Relaxed structures: AlOCl on phosphorene

In the stack, the two sheets are strained by up to about 3% to share a cell.

The stack (Al16Cl16O16P24), relaxed in r2SCAN+rVV10:
72
Lattice="9.6484 0 0 3.38 9.3679 0 0 0 24.5331" pbc="T T F"
P 9.269 0.143 7.001
P 3.074 0.639 6.994
P 5.007 1.704 6.997
P 8.462 2.2 7
P 10.395 3.266 6.998
P 4.201 3.762 6.999
P 6.135 4.827 6.991
P 9.588 5.324 7
P 11.523 6.388 6.998
P 5.327 6.885 6.993
P 7.261 7.949 6.996
P 10.714 8.446 6.997
P 2.316 0.925 9.079
P 5.766 1.416 9.085
P 7.701 2.483 9.088
P 1.507 2.981 9.085
P 3.443 4.045 9.088
P 6.89 4.54 9.075
P 8.827 5.604 9.089
P 2.634 6.105 9.085
P 4.573 7.166 9.079
P 8.016 7.665 9.084
P 9.954 8.726 9.083
P 3.76 9.226 9.09
Cl 2.723 0.166 12.543
Cl 7.549 0.171 12.539
Cl 4.772 2.513 12.541
Cl 9.597 2.511 12.54
Cl 1.997 4.853 12.54
Cl 6.825 4.856 12.546
Cl 4.047 7.196 12.546
Cl 8.878 7.197 12.543
Al 3.748 1.341 14.219
Al 8.572 1.342 14.217
Al 5.798 3.682 14.22
Al 10.622 3.681 14.217
Al 3.024 6.024 14.22
Al 7.85 6.024 14.222
Al 5.077 8.368 14.221
Al 9.902 8.369 14.219
O 0.31 0.17 14.651
O 5.134 0.17 14.651
O 2.361 2.512 14.651
O 7.185 2.512 14.651
O 4.412 4.854 14.651
O 9.237 4.854 14.651
O 6.463 7.196 14.651
O 11.287 7.196 14.651
O 2.723 0.171 15.427
O 7.547 0.171 15.426
O 4.773 2.512 15.426
O 9.597 2.512 15.426
O 2 4.854 15.425
O 6.824 4.854 15.427
O 4.051 7.196 15.426
O 8.875 7.196 15.426
Al 1.336 1.341 15.858
Al 6.16 1.341 15.858
Al 3.386 3.683 15.858
Al 8.211 3.683 15.858
Al 5.437 6.025 15.858
Al 10.262 6.025 15.858
Al 7.489 8.367 15.858
Al 12.313 8.367 15.858
Cl 0.31 0.17 17.534
Cl 5.134 0.17 17.534
Cl 2.361 2.513 17.534
Cl 7.185 2.512 17.534
Cl 4.412 4.854 17.534
Cl 9.236 4.854 17.534
Cl 6.463 7.196 17.534
Cl 11.287 7.196 17.534
